Relaxed point defects in GeSi7 (P-43m)

Each is one defect in a periodic cell, named by the atoms that it adds and removes. Nearby atoms may have rearranged, and its site needn't be the most stable one. Unless it was free, the lattice is the bulk crystal's, which may come from another functional.

One interstitial Fe atom (FeGe6Si42, charge +2, atomic moments summing to 3.5 μB), relaxed in r2SCAN:
49
Lattice="-5.4685 -5.4685 5.4685 -5.4685 5.4685 5.4685 -5.4685 0 -10.937" pbc="T T T"
Si -6.845 1.368 -6.851
Si -8.203 -2.685 -5.472
Ge -5.466 0.002 -5.462
Si -8.202 2.72 -5.472
Si -9.56 -4.04 -4.061
Si -6.831 -1.38 -4.072
Si -9.559 1.369 -4.091
Si -10.901 2.755 -2.762
Si -10.972 -2.713 -2.711
Si -5.459 -2.725 -2.727
Si -8.194 0.007 -2.741
Si -2.729 -0.005 -2.731
Si -5.414 2.688 -2.695
Si -6.831 -4.071 -1.382
Si -9.539 -1.391 -1.397
Si -4.081 -1.375 -1.38
Si -12.311 1.428 -1.415
Si -6.855 1.375 -1.375
Si -9.559 4.084 -1.372
Si -8.198 -2.734 -0.002
Fe -13.664 -0.014 -0.005
Ge -10.903 -0.007 0.003
Ge -5.468 -0.006 -0.005
Ge -0.033 -0.006 -0.007
Si -8.201 2.732 -0.005
Si -9.535 -4.096 1.37
Si -12.281 -1.429 1.436
Si -6.853 -1.374 1.373
Si -1.396 -1.391 1.393
Si -9.553 1.399 1.393
Si -4.081 1.376 1.368
Si -6.857 4.099 1.372
Si -5.478 -2.724 2.721
Si -8.205 -0.004 2.725
Si -2.742 0.007 2.735
Si -5.519 2.688 2.69
Si -13.659 -0.004 2.76
Si -4.121 4.044 4.027
Si -6.849 -4.07 4.069
Si -9.543 -1.37 4.09
Si -4.105 -1.378 4.065
Si -6.867 1.374 4.093
Si -8.202 -2.737 5.467
Ge -10.935 -0.005 5.464
Ge -5.47 0.004 5.456
Si -8.206 2.736 5.464
Si -6.845 -1.385 6.833
Si -9.572 1.4 6.844
Si -8.214 -0.003 8.169

One interstitial Fe atom (FeGe6Si42, charge +4, atomic moments summing to 2.4 μB), loosely relaxed in r2SCAN:
49
Lattice="-5.4685 -5.4685 5.4685 -5.4685 5.4685 5.4685 -5.4685 0 -10.937" pbc="T T T"
Si -6.856 1.364 -6.844
Si -8.197 -2.694 -5.474
Ge -5.459 -0.004 -5.47
Si -8.207 2.718 -5.473
Si -9.562 -4.041 -4.062
Si -6.842 -1.37 -4.079
Si -9.553 1.361 -4.1
Si -12.33 4.069 -4.069
Si -10.896 2.732 -2.769
Si -10.974 -2.732 -2.706
Si -5.46 -2.711 -2.737
Si -8.197 -0.002 -2.738
Si -2.722 0.001 -2.739
Si -5.407 2.686 -2.696
Si -6.838 -4.058 -1.391
Si -9.546 -1.392 -1.4
Si -4.081 -1.364 -1.381
Si -12.311 1.431 -1.41
Si -6.865 1.384 -1.381
Si -9.566 4.076 -1.381
Si -8.191 -2.724 -0.003
Fe -13.666 -0.006 -0.001
Ge -10.901 -0.017 0.01
Ge -5.465 0.002 -0.011
Si -8.196 2.737 -0.009
Si -9.54 -4.091 1.364
Si -12.281 -1.432 1.432
Si -6.853 -1.366 1.389
Si -9.557 1.411 1.39
Si -4.073 1.383 1.384
Si -6.858 4.106 1.37
Si -5.467 -2.717 2.726
Si -8.206 0.008 2.723
Si -2.739 -0.008 2.73
Si -5.524 2.69 2.682
Si -13.653 -0.018 2.755
Si -4.126 4.04 4.032
Si -6.848 -4.066 4.075
Si -9.546 -1.367 4.092
Si -4.098 -1.372 4.081
Si -6.863 1.381 4.102
Si -8.2 -2.737 5.46
Ge -10.929 0.008 5.457
Ge -5.478 -0.007 5.458
Si -8.209 2.739 5.459
Ge -5.504 5.448 5.455
Si -6.846 -1.393 6.845
Si -9.566 1.405 6.859
Si -8.216 -0.02 8.178

One interstitial Fe atom (FeGe6Si42, charge -2, atomic moments summing to 2.1 μB), relaxed in r2SCAN:
49
Lattice="-5.4685 -5.4685 5.4685 -5.4685 5.4685 5.4685 -5.4685 0 -10.937" pbc="T T T"
Si -6.859 -1.391 -9.542
Si -8.203 -0.004 -8.2
Si -6.85 1.375 -6.853
Si -8.203 -2.736 -5.47
Ge -10.942 -0.007 -5.462
Ge -5.461 -0.008 -5.485
Si -8.203 2.742 -5.471
Si -9.58 -4.093 -4.084
Si -12.327 -1.373 -4.07
Si -6.845 -1.376 -4.092
Si -9.554 1.375 -4.089
Si -10.953 -2.719 -2.725
Si -5.458 -2.728 -2.737
Si -8.199 -0.003 -2.745
Si -2.733 0.006 -2.742
Si -10.927 2.746 -2.744
Si -5.449 2.7 -2.726
Si -6.837 -4.073 -1.395
Si -9.543 -1.39 -1.401
Si -4.076 -1.389 -1.389
Si -12.291 1.373 -1.388
Si -6.85 1.383 -1.382
Si -9.544 4.095 -1.406
Si -8.194 -2.74 -0.008
Fe -13.672 0.003 0.001
Ge -10.883 -0.003 0.003
Ge -5.468 0.001 -0.003
Ge -0.048 -0.003 -0.01
Si -8.193 2.744 -0.007
Si -9.543 -4.089 1.373
Si -12.284 -1.388 1.391
Si -6.856 -1.389 1.381
Si -9.533 1.41 1.393
Si -4.085 1.382 1.376
Si -6.847 4.075 1.38
Si -5.477 -2.729 2.731
Si -13.657 0.001 2.714
Si -8.205 0.006 2.736
Si -5.485 2.7 2.718
Si -6.869 -4.059 4.072
Si -9.554 -1.393 4.082
Si -4.089 -1.377 4.086
Si -6.859 1.38 4.089
Si -4.116 4.082 4.068
Si -8.211 -2.725 5.47
Ge -10.937 0.006 5.466
Si -8.209 2.73 5.469
Si -9.566 1.398 6.856
Si -8.214 0.002 8.212

One interstitial Fe atom (FeGe6Si42, charge +1, atomic moments summing to 3.8 μB), relaxed in r2SCAN:
49
Lattice="-5.4685 -5.4685 5.4685 -5.4685 5.4685 5.4685 -5.4685 0 -10.937" pbc="T T T"
Si -6.845 1.361 -6.854
Si -8.203 -2.685 -5.472
Ge -5.462 0.001 -5.468
Si -8.203 2.714 -5.471
Si -9.565 -4.042 -4.056
Si -6.833 -1.371 -4.075
Si -9.558 1.36 -4.089
Si -10.891 2.767 -2.763
Si -10.982 -2.699 -2.709
Si -5.46 -2.722 -2.729
Si -8.196 0.003 -2.739
Si -2.723 -0.005 -2.73
Si -5.409 2.677 -2.697
Si -6.828 -4.066 -1.381
Si -9.543 -1.391 -1.396
Si -4.077 -1.381 -1.383
Si -12.306 1.428 -1.421
Si -6.85 1.376 -1.376
Si -9.547 4.092 -1.378
Si -8.198 -2.737 -0.003
Fe -13.663 -0.009 -0.005
Ge -10.904 -0.006 0.004
Ge -5.468 -0.008 -0.004
Ge -0.032 -0.005 -0.009
Si -8.197 2.73 -0.007
Si -9.528 -4.101 1.373
Si -12.285 -1.432 1.433
Si -6.856 -1.38 1.376
Si -1.391 -1.39 1.392
Si -9.551 1.407 1.396
Si -4.085 1.376 1.37
Si -6.855 4.087 1.374
Si -5.476 -2.721 2.723
Si -8.212 -0.004 2.724
Si -2.739 0.003 2.733
Si -5.524 2.678 2.691
Si -13.655 0.002 2.751
Si -4.116 4.041 4.031
Si -6.852 -4.061 4.068
Si -9.545 -1.381 4.088
Si -4.103 -1.37 4.069
Si -6.875 1.372 4.089
Si -8.207 -2.738 5.469
Ge -10.936 -0.005 5.464
Ge -5.476 0.003 5.461
Si -8.205 2.734 5.465
Si -6.856 -1.377 6.84
Si -9.576 1.404 6.842
Si -8.217 0.003 8.176

One interstitial Fe atom (FeGe12Si84, atomic moments summing to 2.1 μB), relaxed in r2SCAN:
97
Lattice="5.4685 10.937 5.4685 5.4685 5.4685 -10.937 -5.4685 10.937 -5.4685" pbc="T T T"
Si 0.006 13.674 -13.664
Si 1.374 15.041 -12.314
Si 2.737 8.203 -10.93
Ge 0 10.937 -10.937
Si 2.728 13.675 -10.941
Ge -0.012 16.392 -10.924
Si 2.735 19.133 -10.932
Si 4.1 9.562 -9.563
Si 1.382 12.321 -9.558
Si 4.082 15.018 -9.551
Si 1.378 17.78 -9.568
Si 4.093 20.498 -9.571
Si -1.39 15.017 -9.548
Si 2.738 5.465 -8.199
Si 5.461 8.194 -8.202
Si -2.729 10.934 -8.2
Si 2.737 10.929 -8.212
Si 0 13.662 -8.199
Si 5.475 13.664 -8.205
Si 2.731 16.403 -8.205
Si 0.007 19.13 -8.206
Si 5.466 19.141 -8.204
Si 2.741 21.862 -8.203
Si 1.39 9.548 -6.86
Si 4.081 12.322 -6.862
Si 1.385 15.018 -6.853
Si 4.083 17.789 -6.856
Si 1.38 20.491 -6.851
Si 4.085 23.258 -6.856
Si 4.093 6.844 -6.846
Si 6.828 9.576 -6.834
Si -1.376 12.312 -6.845
Si 6.849 15.023 -6.849
Si 6.848 20.492 -6.848
Ge 0.001 5.469 -5.47
Si -2.726 8.205 -5.463
Si 2.739 8.194 -5.47
Ge 0.014 10.923 -5.48
Ge 5.453 10.949 -5.454
Si -2.731 13.662 -5.475
Si 2.734 13.662 -5.463
Si 8.207 13.663 -5.47
Ge 0.016 16.417 -5.484
Ge 5.469 16.405 -5.469
Si 2.735 19.135 -5.466
Si 2.733 24.603 -5.469
Si 1.381 6.852 -4.088
Si 4.086 9.549 -4.086
Si -1.376 9.573 -4.095
Si -4.109 12.301 -4.11
Si 1.372 12.312 -4.093
Si 6.859 12.318 -4.083
Si -1.361 15.045 -4.109
Si 4.088 15.023 -4.091
Si 9.552 15.019 -4.083
Si 1.387 17.786 -4.078
Si 6.852 17.786 -4.086
Si 4.088 20.495 -4.091
Si 0.008 2.736 -2.732
Si 2.727 5.46 -2.731
Si -0.004 8.206 -2.741
Si -2.733 10.931 -2.734
Si 2.733 10.934 -2.739
Fe -2.724 13.665 -2.733
Si 0.007 13.664 -2.735
Si 5.472 13.667 -2.735
Si 2.736 16.393 -2.728
Si -0.001 19.133 -2.731
Si 5.469 19.135 -2.736
Si 1.377 4.092 -1.369
Si -1.393 6.862 -1.394
Si 4.078 6.853 -1.39
Si 1.387 9.549 -1.39
Si -1.359 12.297 -1.361
Si 4.082 12.321 -1.387
Si 1.368 15.029 -1.377
Si 6.848 15.026 -1.382
Si -1.378 17.777 -1.38
Si 4.083 17.79 -1.386
Si 1.388 20.488 -1.386
Ge -0.011 5.478 -0.012
Si 2.734 8.196 0.003
Ge 0.021 10.913 0.02
Ge 5.469 10.937 -0.001
Si 2.733 13.672 -0.003
Ge 0.013 16.415 0.012
Si 1.377 6.84 1.374
Si 4.09 9.555 1.378
Si 1.388 12.325 1.387
Si 6.852 12.318 1.383
Si 4.091 15.023 1.377
Si 1.392 17.796 1.39
Si 2.735 5.47 2.734
Si 2.737 10.93 2.736
Si 2.736 16.394 2.735
Si 4.081 12.329 4.079
Ge 5.451 10.918 5.451

One interstitial Fe atom (FeGe12Si84, charge -1, atomic moments summing to 2.3 μB), relaxed in r2SCAN:
97
Lattice="5.4685 10.937 5.4685 5.4685 5.4685 -10.937 -5.4685 10.937 -5.4685" pbc="T T T"
Si 0.007 13.676 -13.665
Si 1.38 15.043 -12.32
Si 2.739 8.206 -10.93
Ge 0.003 10.942 -10.936
Si 2.73 13.678 -10.941
Ge -0.007 16.4 -10.924
Si 2.731 19.136 -10.937
Si 4.098 9.561 -9.555
Si 1.388 12.329 -9.554
Si 1.383 17.793 -9.561
Si 4.085 20.497 -9.569
Si -1.39 15.021 -9.546
Si 4.077 15.02 -9.545
Si 2.737 5.468 -8.199
Si 0.002 8.201 -8.205
Si 5.466 8.197 -8.198
Si -2.728 10.937 -8.202
Si 2.74 10.932 -8.209
Si 0.004 13.666 -8.201
Si 5.471 13.662 -8.206
Si 2.733 16.408 -8.209
Si 0.006 19.133 -8.206
Si 5.467 19.143 -8.209
Si 2.738 21.866 -8.207
Si 1.392 9.554 -6.86
Si -1.378 12.323 -6.852
Si 4.079 12.328 -6.86
Si 1.395 15.021 -6.864
Si 6.85 15.021 -6.856
Si 4.083 17.795 -6.861
Si 1.384 20.493 -6.858
Si 6.85 20.494 -6.852
Si 4.081 23.264 -6.859
Si 4.088 6.855 -6.849
Si 6.831 9.583 -6.837
Si 2.733 2.733 -5.467
Ge 0.004 5.474 -5.466
Si -2.726 8.207 -5.463
Si 2.738 8.199 -5.466
Ge 0.013 10.932 -5.476
Si -2.727 13.664 -5.472
Si 2.734 13.665 -5.466
Si 8.202 13.663 -5.469
Ge 0.022 16.414 -5.492
Ge 5.468 16.403 -5.47
Si 2.735 19.137 -5.468
Ge 5.447 10.945 -5.447
Si 1.386 6.86 -4.082
Si -1.38 9.574 -4.09
Si 4.077 9.552 -4.074
Si -4.107 12.309 -4.11
Si 1.379 12.325 -4.087
Si 6.855 12.325 -4.082
Si 4.082 15.025 -4.087
Si 9.544 15.018 -4.081
Si -1.364 15.051 -4.107
Si 1.388 17.793 -4.083
Si 6.853 17.79 -4.087
Si 4.085 20.496 -4.091
Si 0.008 2.738 -2.73
Si 2.729 5.464 -2.73
Si -0.002 8.209 -2.739
Si -2.734 10.937 -2.735
Si 2.73 10.939 -2.737
Fe -2.73 13.68 -2.735
Si 0.003 13.667 -2.74
Si 5.47 13.67 -2.735
Si 2.732 16.398 -2.732
Si 0.001 19.132 -2.737
Si 1.384 4.092 -1.372
Si -1.39 6.865 -1.392
Si 4.08 6.86 -1.394
Si 1.393 9.553 -1.394
Si -1.361 12.305 -1.364
Si 4.079 12.327 -1.388
Si 1.37 15.028 -1.387
Si 6.849 15.028 -1.386
Si -1.386 17.789 -1.389
Si 4.08 17.795 -1.389
Si 1.39 20.485 -1.396
Ge -0.004 5.477 -0.005
Si 2.734 8.194 -0.001
Ge 0.018 10.909 0.018
Ge 5.469 10.934 -0.003
Si 2.73 13.674 -0.003
Ge 0.007 16.415 0.004
Si 1.385 6.85 1.381
Si 4.084 9.553 1.379
Si 1.387 12.325 1.385
Si 6.851 12.322 1.383
Si 4.088 15.025 1.378
Si 1.389 17.799 1.387
Si 2.735 5.473 2.734
Si 2.736 10.931 2.734
Si 2.737 16.4 2.734
Si 4.081 12.329 4.078
Ge 5.456 10.913 5.453
